Relaxed point defects in Li3GaN2 (Ia-3)

Each is one defect in a periodic cell, named by the atoms that it adds and removes. Nearby atoms may have rearranged, and its site needn't be the most stable one. Unless it was free, the lattice is the bulk crystal's, which may come from another functional.

One interstitial H atom (Ga16HLi48N32, charge +1), loosely relaxed in r2SCAN:
97
Lattice="0 0 -9.5588 0 9.5588 0 9.5588 0 0" pbc="T T T"
N 7.173 2.597 -9.548
H 8.711 0.315 -9.251
Li 1.412 3.639 -8.477
Ga 8.444 3.697 -8.45
Li 6.181 5.945 -8.466
Li 3.386 8.381 -8.468
Ga 1.171 1.188 -8.374
Li 5.782 1.39 -8.426
Li 3.688 3.383 -8.39
Ga 3.648 5.904 -8.436
Li 8.473 6.174 -8.396
Li 1.114 8.14 -8.37
Ga 5.903 8.424 -8.437
Li 3.605 1.081 -8.16
Li 5.949 3.682 -8.161
Li 1.177 5.881 -8.165
Li 7.928 1.439 -8.148
Li 8.35 8.388 -8.108
N 9.541 2.381 -7.387
N 4.783 7.166 -7.396
N 2.604 4.775 -7.179
N 7.39 4.781 -7.18
N 2.166 9.556 -7.18
N 6.964 9.55 -7.177
N 4.777 2.38 -6.963
N 0.001 7.171 -6.965
Li 1.171 3.679 -6.179
Li 5.949 5.87 -6.187
Li 3.611 8.454 -6.183
Li 8.417 1.054 -6.091
Li 8.459 3.374 -5.956
Li 3.689 6.174 -5.954
Ga 5.906 1.125 -5.914
Li 3.386 1.165 -5.875
Li 1.102 1.392 -5.921
Ga 3.648 3.645 -5.913
Li 6.181 3.61 -5.875
Li 1.403 5.937 -5.888
Ga 8.433 5.903 -5.914
Li 5.872 8.152 -5.949
Ga 1.126 8.424 -5.908
Li 8.151 8.37 -5.877
N 7.177 2.159 -4.784
N 2.389 2.593 -4.785
N 0 4.769 -4.791
N 4.785 4.77 -4.787
N 7.174 6.946 -4.785
N 2.392 7.38 -4.79
N 0.001 9.55 -4.772
N 4.781 9.553 -4.784
Li 1.407 1.16 -3.681
Ga 1.133 3.641 -3.661
Li 8.163 3.602 -3.695
Li 3.382 5.938 -3.695
Ga 5.91 5.901 -3.655
Li 8.484 8.139 -3.672
Ga 3.654 8.422 -3.653
Li 6.178 8.375 -3.689
Ga 8.436 1.123 -3.643
Li 3.684 1.392 -3.619
Li 5.876 3.368 -3.615
Li 1.103 6.164 -3.629
Li 5.948 1.088 -3.386
Li 3.617 3.678 -3.384
Li 8.39 5.856 -3.393
Li 1.177 8.451 -3.405
N 0 2.382 -2.597
N 4.782 7.166 -2.607
N 2.18 4.768 -2.395
N 6.96 4.768 -2.392
N 2.588 9.549 -2.385
N 7.388 9.551 -2.382
N 4.781 2.376 -2.173
N 0.011 7.147 -2.207
Li 1.178 1.122 -1.423
Li 8.395 3.68 -1.421
Li 3.625 5.868 -1.411
Li 5.912 8.467 -1.404
Li 8.425 1.447 -1.21
Li 1.103 3.385 -1.177
Li 5.878 6.17 -1.179
Li 3.67 8.149 -1.174
Ga 8.377 8.314 -1.246
Ga 3.648 1.116 -1.138
Li 6.168 1.157 -1.101
Li 3.383 3.604 -1.103
Ga 5.907 3.648 -1.133
Ga 1.143 5.894 -1.143
Li 8.163 5.889 -1.093
Li 1.399 8.356 -1.139
N 2.38 2.167 -0.002
N 0.011 4.781 -0.014
N 4.78 4.777 -0.004
N 2.377 6.962 -0.009
N 7.19 7.38 -0.007
N 0.034 9.525 -0.036
N 4.772 9.549 -0.003

One interstitial H atom (Ga16HLi48N32, charge -1), loosely relaxed in r2SCAN:
97
Lattice="0 0 -9.5588 0 9.5588 0 9.5588 0 0" pbc="T T T"
N 4.774 4.78 -9.551
Li 8.161 1.149 -8.474
Li 1.394 3.602 -8.462
Li 3.386 8.394 -8.458
Ga 1.133 1.117 -8.431
Li 5.879 1.395 -8.394
Li 3.679 3.387 -8.387
Ga 8.428 3.629 -8.422
Ga 3.627 5.916 -8.43
Li 6.21 5.992 -8.397
Li 1.096 8.147 -8.389
Ga 5.937 8.399 -8.396
Li 8.398 6.204 -8.348
Li 3.618 1.095 -8.161
Li 5.95 3.677 -8.152
Li 1.155 5.868 -8.164
Li 8.345 8.397 -8.13
N 0.021 2.379 -7.389
N 4.67 7.198 -7.392
N 2.188 0.012 -7.166
N 6.945 0.107 -7.2
N 2.592 4.767 -7.175
H 7.169 7.167 -7.172
N 7.391 4.673 -7.14
N 4.756 2.401 -6.953
N 0.106 7.136 -6.948
Li 8.388 1.102 -6.189
Li 1.161 3.683 -6.18
Li 5.991 5.94 -6.21
Li 3.624 8.47 -6.178
Li 1.099 1.391 -5.956
Li 3.681 6.19 -5.95
Li 5.94 8.131 -5.995
Li 3.384 1.178 -5.879
Ga 5.906 1.15 -5.92
Li 8.457 3.383 -5.946
Li 6.175 3.629 -5.867
Ga 3.644 3.66 -5.908
Li 1.392 5.942 -5.882
Ga 8.396 5.938 -5.945
Li 8.128 8.345 -5.944
Ga 1.149 8.423 -5.914
N 0.002 0 -4.789
N 4.789 0.004 -4.779
N 7.162 2.186 -4.77
N 2.389 2.601 -4.777
N 4.778 4.788 -4.774
N 9.557 4.778 -4.779
N 2.4 7.387 -4.762
N 7.199 6.944 -4.677
Ga 8.428 1.135 -3.661
Li 1.397 1.174 -3.683
Li 8.156 3.619 -3.683
Ga 1.126 3.652 -3.656
Li 3.381 5.952 -3.681
Li 6.186 8.385 -3.683
Li 3.68 1.395 -3.609
Li 5.874 3.381 -3.606
Ga 5.915 5.911 -3.632
Li 1.097 6.182 -3.618
Li 8.469 8.163 -3.627
Ga 3.658 8.431 -3.645
Li 5.953 1.101 -3.385
Li 3.606 3.685 -3.382
Li 8.392 5.879 -3.388
Li 1.174 8.459 -3.387
N 0.004 2.388 -2.603
N 4.764 7.164 -2.594
N 2.6 0.006 -2.392
N 7.388 0.017 -2.402
N 2.175 4.774 -2.389
N 6.948 4.762 -2.381
N 4.774 2.392 -2.179
N 0.012 7.174 -2.188
Li 1.169 1.094 -1.4
Li 8.382 3.678 -1.397
Li 3.603 5.88 -1.395
Li 5.944 8.458 -1.395
Li 8.461 1.398 -1.176
Li 1.098 3.383 -1.173
Li 5.866 6.175 -1.155
Li 3.68 8.157 -1.164
Ga 3.654 1.126 -1.128
Li 6.18 1.16 -1.1
Li 3.381 3.604 -1.1
Ga 5.908 3.645 -1.12
Ga 1.119 5.909 -1.136
Li 8.15 5.953 -1.1
Li 1.396 8.386 -1.1
Ga 8.423 8.429 -1.15
N 7.137 7.394 -0.106
N 4.779 0.001 -0.004
N 2.388 2.176 -0.005
N 7.174 2.591 -0.013
N 9.548 4.775 -0.003
N 2.377 6.951 -0.02
N 0 9.55 -0.007

One interstitial H atom (Ga32HLi96N64, atomic moments summing to 0.6 μB), loosely relaxed in r2SCAN:
193
Lattice="-9.5588 -9.5588 0 -9.5588 0 -9.5588 0 -9.5588 -9.5588" pbc="T T T"
N -9.559 -9.559 -19.114
Ga -17.987 -17.986 -17.985
Li -15.436 -15.735 -17.951
Li -12.937 -13.156 -18.007
Li -10.738 -10.672 -17.718
N -16.52 -14.341 -16.728
H -11.948 -11.948 -16.728
N -7.376 -9.556 -16.729
N -14.339 -16.727 -16.519
N -9.516 -11.964 -16.508
Li -17.95 -15.437 -15.735
Li -13.158 -13.225 -15.737
Li -10.728 -8.46 -15.738
Ga -15.468 -15.469 -15.471
Ga -10.683 -13.21 -15.461
Li -15.438 -12.939 -15.507
Li -13.226 -10.958 -15.522
Ga -8.42 -10.685 -15.466
Li -8.461 -8.162 -15.505
Li -15.732 -17.948 -15.438
Li -12.94 -15.506 -15.433
Li -10.959 -10.742 -15.448
N -16.725 -16.516 -14.338
N -14.337 -14.337 -14.34
N -11.935 -12.167 -14.296
N -7.164 -11.732 -14.334
N -14.336 -9.561 -14.339
N -9.562 -9.56 -14.34
N -11.953 -7.379 -14.337
Li -13.24 -15.739 -13.17
Li -10.957 -15.507 -13.241
Li -15.737 -13.171 -13.24
Ga -13.21 -13.211 -13.2
Li -18.019 -12.94 -13.171
Li -8.458 -12.94 -13.17
Li -10.654 -10.955 -13.17
Ga -15.466 -10.69 -13.205
Li -12.941 -10.728 -13.235
Ga -5.905 -10.688 -13.205
Ga -10.692 -8.43 -13.207
Li -8.159 -8.391 -13.243
Li -5.876 -8.161 -13.17
Li -10.957 -5.947 -13.243
Ga -8.428 -5.91 -13.21
Li -13.168 -18.019 -12.941
Li -15.504 -15.436 -12.94
Li -10.721 -13.246 -12.932
Li -8.392 -10.656 -12.937
Li -13.171 -8.462 -12.939
N -14.34 -11.951 -12.155
N -9.559 -7.169 -12.163
N -12.162 -14.342 -11.947
N -7.378 -14.34 -11.947
N -16.515 -9.557 -11.949
N -11.738 -9.558 -11.946
N -6.959 -9.557 -11.95
N -7.381 -4.781 -11.948
N -9.558 -11.95 -11.737
N -14.338 -7.168 -11.734
N -4.779 -7.168 -11.736
N -9.557 -2.386 -11.742
Li -10.729 -15.437 -10.955
Li -15.507 -13.242 -10.955
Li -5.946 -13.241 -10.959
Li -13.171 -10.658 -10.955
Li -3.616 -10.652 -10.963
Li -8.393 -8.461 -10.957
Li -10.726 -5.876 -10.958
Li -10.656 -17.717 -10.726
Li -8.462 -15.736 -10.727
Ga -13.207 -15.467 -10.687
Li -10.957 -13.172 -10.656
Ga -8.432 -13.21 -10.692
Li -13.241 -12.942 -10.72
Li -15.437 -10.956 -10.726
Li -5.879 -10.957 -10.727
Li -17.718 -10.725 -10.656
Ga -10.688 -10.69 -10.691
Li -8.162 -10.728 -10.658
Ga -15.469 -8.428 -10.687
Li -12.94 -8.391 -10.654
Ga -5.911 -8.427 -10.688
Li -3.381 -8.39 -10.656
Li -10.655 -8.162 -10.729
Li -8.462 -6.177 -10.728
Ga -13.204 -5.908 -10.689
Li -6.179 -5.947 -10.655
Li -10.956 -3.61 -10.661
Ga -8.43 -3.648 -10.691
N -11.949 -16.514 -9.558
N -9.56 -14.339 -9.559
N -7.174 -12.165 -9.563
N -11.946 -11.738 -9.559
N -2.403 -11.731 -9.6
N -14.338 -9.559 -9.559
N -9.558 -9.56 -9.559
N -4.785 -9.553 -9.564
N -16.73 -7.381 -9.559
N -7.173 -7.379 -9.558
N -11.944 -6.96 -9.56
N -14.335 -4.778 -9.557
N -9.56 -4.777 -9.558
N -4.78 -4.78 -9.557
N -7.17 -2.602 -9.561
Li -8.165 -15.508 -8.459
Li -12.94 -13.17 -8.461
Li -15.736 -10.726 -8.463
Li -6.185 -10.722 -8.47
Li -10.957 -8.397 -8.462
Li -1.398 -8.392 -8.464
Li -8.16 -5.947 -8.458
Ga -10.688 -15.47 -8.427
Ga -5.918 -13.211 -8.432
Li -10.657 -12.942 -8.389
Li -8.464 -10.961 -8.392
Ga -13.208 -10.689 -8.431
Ga -3.654 -10.686 -8.437
Ga -8.429 -8.431 -8.43
Li -13.239 -8.161 -8.392
Li -3.687 -8.153 -8.396
Li -5.879 -6.174 -8.391
Ga -10.684 -5.916 -8.427
Ga -5.913 -3.651 -8.427
Li -10.67 -3.381 -8.375
Li -8.458 -1.4 -8.389
Li -8.396 -13.242 -8.161
Li -10.725 -10.658 -8.162
Li -15.506 -8.46 -8.163
Li -5.948 -8.458 -8.162
Li -13.169 -5.879 -8.159
Li -3.613 -5.874 -8.158
Li -8.39 -3.685 -8.162
N -9.558 -16.729 -7.378
N -14.338 -11.949 -7.383
N -4.822 -11.933 -7.389
N -9.555 -7.174 -7.382
N -11.737 -14.337 -7.168
N -12.16 -9.561 -7.169
N -7.38 -9.558 -7.174
N -2.608 -9.521 -7.185
N -11.73 -4.818 -7.152
N -6.958 -4.781 -7.164
N -9.558 -11.949 -6.955
N -4.784 -7.164 -6.956
Li -5.947 -10.653 -6.177
Li -10.725 -8.465 -6.18
Li -8.391 -5.88 -6.176
Li -3.613 -3.68 -6.176
Li -5.942 -1.096 -6.178
Ga -10.689 -13.208 -5.907
Li -8.161 -13.172 -5.875
Li -13.239 -10.955 -5.949
Li -10.957 -10.727 -5.877
Ga -8.425 -10.687 -5.911
Ga -13.209 -8.427 -5.911
Li -6.178 -8.391 -5.88
Ga -3.656 -8.422 -5.913
Li -8.459 -8.164 -5.948
Li -10.651 -6.186 -5.941
Li -1.099 -6.178 -5.945
Ga -5.91 -5.907 -5.909
Li -3.382 -5.941 -5.876
Li -8.152 -3.617 -5.868
Li -5.874 -3.378 -5.946
N -7.167 -11.736 -4.777
N -9.558 -9.558 -4.781
N -11.948 -7.383 -4.779
N -7.166 -6.96 -4.78
N -9.554 -4.785 -4.774
N -4.78 -4.778 -4.778
N 0 -4.78 -4.779
N -2.391 -2.601 -4.779
N -4.778 0.001 -4.779
Ga -10.69 -8.43 -3.651
Li -8.159 -8.391 -3.683
Ga -8.427 -5.911 -3.65
Li -6.176 -3.61 -3.68
Li -3.38 -1.166 -3.681
Li -10.655 -10.955 -3.618
Li -5.876 -8.161 -3.611
Li -3.683 -6.176 -3.609
Ga -3.65 -3.648 -3.646
Li -8.389 -10.655 -3.383
Li -5.945 -5.877 -3.381
Li -1.166 -3.68 -3.382
N -9.559 -7.17 -2.602
N -4.779 -2.388 -2.601
N -11.734 -9.556 -2.39
N -2.599 -4.78 -2.392
Li -8.392 -8.461 -1.398
Li -3.684 -3.383 -1.167
Li -6.178 -5.947 -1.096
Ga -1.128 -1.126 -1.135
